Relaxed structures from a DFT study of these cases:
- the sublimation Sm(C2H12B2N)3(s) → Sm(C2H12B2N)3(g) (C2H12B2N has SMILES [BH3-][N+]([BH3-])(C)C); chain structure, 4 formula units per primitive cell
- the sublimation 2 Sm(C2H12B2N)3(s) → Sm2B12C12H72N6(g) (C2H12B2N has SMILES [BH3-][N+]([BH3-])(C)C); chain structure, 4 formula units per primitive cell
- solid Sm(C2H12B2N)3 (C2H12B2N has SMILES [BH3-][N+]([BH3-])(C)C); chain structure, 4 formula units per primitive cell
- gaseous Sm(C2H12B2N)3 (C2H12B2N has SMILES [BH3-][N+]([BH3-])(C)C); 4 formula units per primitive cell
- gaseous Sm2B12C12H72N6, the dimer of Sm(C2H12B2N)3 (C2H12B2N has SMILES [BH3-][N+]([BH3-])(C)C); 4 formula units per primitive cell

They can include metastable forms, forms that only their symmetry keeps from distorting, and reference structures, such as a clean host or a free molecule. Many lattices were held, and may come from another functional.

The crystal (Sm(C2H12B2N)3), relaxed in rev-vdW-DF2 with the lattice free:
{"group": "P2_1/c", "cell": {"a": 15.666, "b": 9.975, "c": 11.272, "beta": 97.02}, "sites": [["B", "4e", 0.0599, 0.704, 0.1871], ["B", "4e", 0.1636, 0.7128, 0.379], ["B", "4e", 0.2352, 0.0308, 0.4839], ["B", "4e", 0.258, 0.1203, 0.6996], ["B", "4e", 0.3288, 0.6174, 0.6114], ["B", "4e", 0.4025, 0.7197, 0.2672], ["C", "4e", 0.0175, 0.6076, 0.378], ["C", "4e", 0.0268, 0.6511, 0.8559], ["C", "4e", 0.1938, 0.2338, 0.0299], ["C", "4e", 0.3449, 0.2088, 0.5425], ["C", "4e", 0.4206, 0.5309, 0.7945], ["C", "4e", 0.4892, 0.6424, 0.6397], ["H", "4e", 0.0139, 0.2119, 0.3603], ["H", "4e", 0.0196, 0.6217, 0.4751], ["H", "4e", 0.0274, 0.6405, 0.9531], ["H", "4e", 0.0399, 0.1466, 0.688], ["H", "4e", 0.0477, 0.5115, 0.36], ["H", "4e", 0.0498, 0.1077, 0.1641], ["H", "4e", 0.0645, 0.5694, 0.8228], ["H", "4e", 0.0894, 0.5931, 0.1637], ["H", "4e", 0.1041, 0.7051, 0.6508], ["H", "4e", 0.1297, 0.2269, 0.5403], ["H", "4e", 0.1669, 0.5159, 0.0117], ["H", "4e", 0.1719, 0.7264, 0.4883], ["H", "4e", 0.1867, 0.0726, 0.7119], ["H", "4e", 0.1928, 0.6009, 0.3585], ["H", "4e", 0.1956, 0.2048, 0.936], ["H", "4e", 0.2019, 0.6976, 0.8325], ["H", "4e", 0.2082, 0.1462, 0.0885], ["H", "4e", 0.2275, 0.0544, 0.3775], ["H", "4e", 0.2652, 0.609, 0.6679], ["H", "4e", 0.2734, 0.2168, 0.7644], ["H", "4e", 0.2942, 0.5525, 0.0083], ["H", "4e", 0.3147, 0.0347, 0.7264], ["H", "4e", 0.3211, 0.7168, 0.5447], ["H", "4e", 0.3332, 0.5176, 0.5511], ["H", "4e", 0.3379, 0.7236, 0.3212], ["H", "4e", 0.3442, 0.2367, 0.4479], ["H", "4e", 0.362, 0.2031, 0.0991], ["H", "4e", 0.3628, 0.5285, 0.8404], ["H", "4e", 0.3923, 0.1288, 0.5653], ["H", "4e", 0.3929, 0.6335, 0.1876], ["H", "4e", 0.4284, 0.0658, 0.2503], ["H", "4e", 0.4532, 0.1641, 0.7971], ["H", "4e", 0.4643, 0.6937, 0.3395], ["H", "4e", 0.4776, 0.5494, 0.86], ["H", "4e", 0.4808, 0.7203, 0.5703], ["H", "4e", 0.4969, 0.5443, 0.5976], ["N", "4e", 0.0656, 0.7182, 0.3275], ["N", "4e", 0.2585, 0.1588, 0.5633], ["N", "4e", 0.4117, 0.6404, 0.7042], ["Sm", "4e", 0.2352, 0.659, 0.1635]]}

A free molecule (6 B, 6 C, 36 H, 3 N and 1 Sm atoms), relaxed in rev-vdW-DF2:
52
pbc="F F F"
H 3.275 2.411 -0.786
H 2.782 4.127 -0.941
H 3.149 3.151 -2.413
H 0.602 4.674 -1.859
H -0.507 3.361 -2.365
H 0.967 3.694 -3.328
H -4.743 -1.741 -0.374
H -3.37 -2.326 0.618
H -3.821 -3.208 -0.876
H -3.404 -2.196 -3.042
H -2.64 -0.578 -3.138
H -4.322 -0.727 -2.539
H 2.044 -0.641 4.591
H 2.558 0.408 3.231
H 3.436 -1.123 3.549
H 2.351 -3.247 3.097
H 0.685 -3.276 2.44
H 0.958 -2.764 4.135
H 0.725 3.768 0.519
H 1.68 1.249 -3.257
H -1.428 -3.146 -1.747
H -3.796 0.622 -0.443
H -0.378 -0.62 3.803
H 3.196 -1.873 1.126
H -0.504 2.304 -0.086
H 1.335 1.863 0.651
H 1.828 0.457 -1.422
H 0.013 0.948 -2.185
H -0.608 -1.321 -1.859
H -0.994 -2.164 -0.054
H -1.933 0.75 -1.173
H -2.267 -0.069 0.654
H 0.233 0.539 2.286
H -0.645 -1.254 1.92
H 1.318 -1.911 0.427
H 2.224 -0.143 0.841
C 2.718 3.129 -1.401
C 0.544 3.674 -2.313
C -3.751 -2.216 -0.406
C -3.333 -1.207 -2.565
C 2.451 -0.632 3.569
C 1.371 -2.749 3.116
N 1.295 2.702 -1.475
N -2.813 -1.359 -1.18
N 1.518 -1.343 2.655
B 0.682 2.679 -0.01
B 1.208 1.263 -2.142
B -1.387 -2.056 -1.222
B -2.719 0.072 -0.499
B 0.098 -0.632 2.69
B 2.117 -1.327 1.184
Sm 0 0 0

A free molecule (12 B, 12 C, 72 H, 6 N and 2 Sm atoms), relaxed in rev-vdW-DF2:
104
pbc="F F F"
H -5.962 -3.529 -2.732
H -5.111 -1.961 -2.893
H -4.596 -3.353 -3.898
H -3.478 -5.242 -2.852
H -3.162 -5.223 -1.088
H -4.842 -5.409 -1.684
H 0.349 -2.456 4.297
H -0.084 -0.855 3.608
H -0.93 -1.448 5.073
H -2.493 -3.297 4.897
H -2.797 -4.06 3.305
H -1.22 -4.309 4.12
H -1.583 3.256 -1.927
H -2.602 1.907 -2.529
H -3.379 3.33 -1.764
H -3.142 3.683 0.642
H -2.175 2.525 1.615
H -1.349 3.616 0.458
H 1.889 4.087 2.913
H 3.155 3.705 4.122
H 1.445 3.202 4.407
H 3.875 1.402 4.421
H 3.148 0.108 3.418
H 2.168 0.897 4.699
H 4.071 -2.917 -2.425
H 3.463 -1.383 -3.123
H 2.452 -2.862 -3.216
H 1.439 -3.757 -1.189
H 1.716 -2.934 0.377
H 3.067 -3.808 -0.411
H 4.535 5.143 -2.665
H 3.698 4.999 -1.088
H 2.896 5.859 -2.443
H 2.097 4.592 -4.363
H 2.302 2.812 -4.396
H 3.737 3.87 -4.573
H -2.151 -3.106 -3.188
H -5.665 -3.524 -0.19
H -3.207 -0.992 4.016
H 0.09 -3.576 2.038
H -4.728 1.829 -0.217
H 4.64 2.714 2.316
H 0.238 1.457 3.021
H 0.389 -1.668 -2.132
H 4.569 -1.768 -0.138
H 4.959 2.581 -2.764
H 0.732 4.403 -2.231
H -1.846 -3.088 -1.205
H -2.795 -1.539 -2.114
H -4.722 -1.774 -0.424
H -3.761 -3.352 0.417
H -3.527 -1.9 2.259
H -2.183 -0.385 2.398
H -1.71 -3.358 1.188
H -0.437 -1.781 1.308
H -3.649 0.604 0.941
H -3.775 0.271 -1.058
H -1.354 0.151 -1.275
H -1.094 0.514 0.716
H -0.156 1.62 -0.667
H 3.838 1.194 1.301
H 3.147 3.083 1.016
H 0.88 2.395 1.365
H 1.395 0.462 1.724
H 0.854 -0.712 -0.421
H 1.584 -0.065 -2.199
H 2.979 -0.795 0.625
H 3.916 -0.115 -1.044
H 4.057 2.553 -0.986
H 3.288 1.483 -2.53
H 1.113 2.428 -2.238
H 1.698 3.593 -0.68
C -4.988 -3.051 -2.915
C -3.871 -4.929 -1.874
C -0.474 -1.746 4.117
C -2.035 -3.592 3.942
C -2.498 2.671 -1.747
C -2.26 3.025 0.641
C 2.229 3.346 3.648
C 2.949 1.054 3.939
C 3.174 -2.304 -2.6
C 2.17 -3.195 -0.586
C 3.557 5.02 -2.177
C 2.759 3.759 -4.082
N -4.029 -3.45 -1.85
N -1.502 -2.388 3.253
N -2.412 1.996 -0.423
N 2.491 2.062 2.949
N 2.552 -1.948 -1.299
N 2.94 3.739 -2.607
B -2.623 -2.767 -2.126
B -4.595 -3.013 -0.432
B -2.676 -1.353 2.99
B -0.838 -2.812 1.878
B -3.733 1.141 -0.178
B -1.186 1.013 -0.407
B 3.608 2.288 1.842
B 1.165 1.567 2.242
B 1.261 -1.067 -1.537
B 3.576 -1.126 -0.406
B 3.881 2.52 -2.214
B 1.532 3.545 -1.91
Sm -2.51 -1.333 0.232
Sm 2.181 1.298 -0.358

A free molecule (12 B, 12 C, 72 H, 6 N and 2 Sm atoms), relaxed in rev-vdW-DF2:
104
pbc="F F F"
H -4.325 -3.623 4.14
H -3.318 -3.654 2.659
H -2.58 -4.062 4.242
H -2.246 -2.312 5.899
H -2.73 -0.628 5.519
H -3.992 -1.871 5.789
H -2.288 4.086 -0.144
H -3.869 4.85 0.214
H -2.428 5.224 1.234
H -5.099 4.193 2.203
H -4.428 2.936 3.288
H -3.659 4.555 3.226
H -0.849 -2.493 -3.026
H -1.284 -3.173 -1.431
H -2.493 -3.187 -2.756
H -3.468 -1.092 -3.516
H -3.032 0.441 -2.696
H -1.828 -0.378 -3.744
H 2.566 0.901 -5.47
H 3.779 2.201 -5.687
H 2.017 2.591 -5.706
H 3.166 3.725 -2.412
H 2.361 4.225 -3.935
H 4.12 3.835 -3.924
H 1.878 0.096 3.771
H 3.501 0.854 3.568
H 3.092 -0.646 2.677
H 0.855 2.228 3.16
H 1.272 2.994 1.6
H 2.487 2.959 2.919
H 5.242 -4.035 -2.53
H 4.478 -2.746 -3.51
H 3.784 -4.4 -3.525
H 2.659 -5.249 -1.541
H 2.516 -4.207 -0.089
H 4.117 -4.871 -0.547
H -0.66 -2.316 3.91
H -5.155 -1.219 3.623
H -5.027 2.585 0.174
H -1.312 3.543 2.765
H -4.251 -2.147 -1.257
H 5.036 1.423 -3.621
H 0.504 2.398 -3.676
H 0.071 0.148 1.89
H 4.25 2.023 1.351
H 5.168 -2.563 -0.394
H 1.41 -3.531 -2.918
H -1.338 -0.479 3.454
H -1.536 -2.011 2.135
H -4.031 -1.376 1.982
H -3.664 0.097 3.329
H -4.311 1.249 1.473
H -3.21 1.782 -0.147
H -2.255 1.79 2.939
H -1.279 2.254 1.221
H -3.761 -0.379 -0.473
H -2.847 -2.068 0.188
H -0.718 -1.124 -0.105
H -1.443 0.629 -0.851
H -0.041 -0.362 -1.845
H 3.974 1.433 -1.933
H 3.594 0.046 -3.365
H 1.252 0.556 -3.372
H 1.447 2.001 -1.957
H 0.725 0.987 0.177
H 1.483 -0.782 0.846
H 2.833 1.991 -0.082
H 3.78 0.288 0.488
H 4.357 -1.185 -1.588
H 3.329 -1.86 0.028
H 1.381 -2.338 -1.297
H 2.269 -1.729 -3.019
C -3.322 -3.428 3.734
C -2.988 -1.686 5.38
C -2.948 4.443 0.658
C -4.175 3.782 2.637
C -1.666 -2.622 -2.301
C -2.653 -0.533 -3.032
C 2.796 1.954 -5.26
C 3.138 3.579 -3.5
C 2.695 0.303 3.062
C 1.666 2.406 2.438
C 4.286 -3.642 -2.905
C 3.163 -4.482 -0.933
N -2.975 -1.996 3.927
N -3.283 3.303 1.549
N -2.163 -1.295 -1.852
N 2.826 2.155 -3.788
N 2.181 1.11 1.923
N 3.414 -3.273 -1.76
B -1.535 -1.698 3.339
B -4.034 -1.074 3.186
B -4.015 2.178 0.702
B -1.95 2.707 2.16
B -3.336 -1.5 -0.794
B -1.025 -0.5 -1.12
B 3.937 1.215 -3.154
B 1.415 1.77 -3.178
B 1.05 0.329 1.166
B 3.341 1.384 0.866
B 4.124 -2.17 -0.867
B 2.034 -2.704 -2.285
Sm -2.307 0.061 1.318
Sm 2.314 -0.094 -1.308
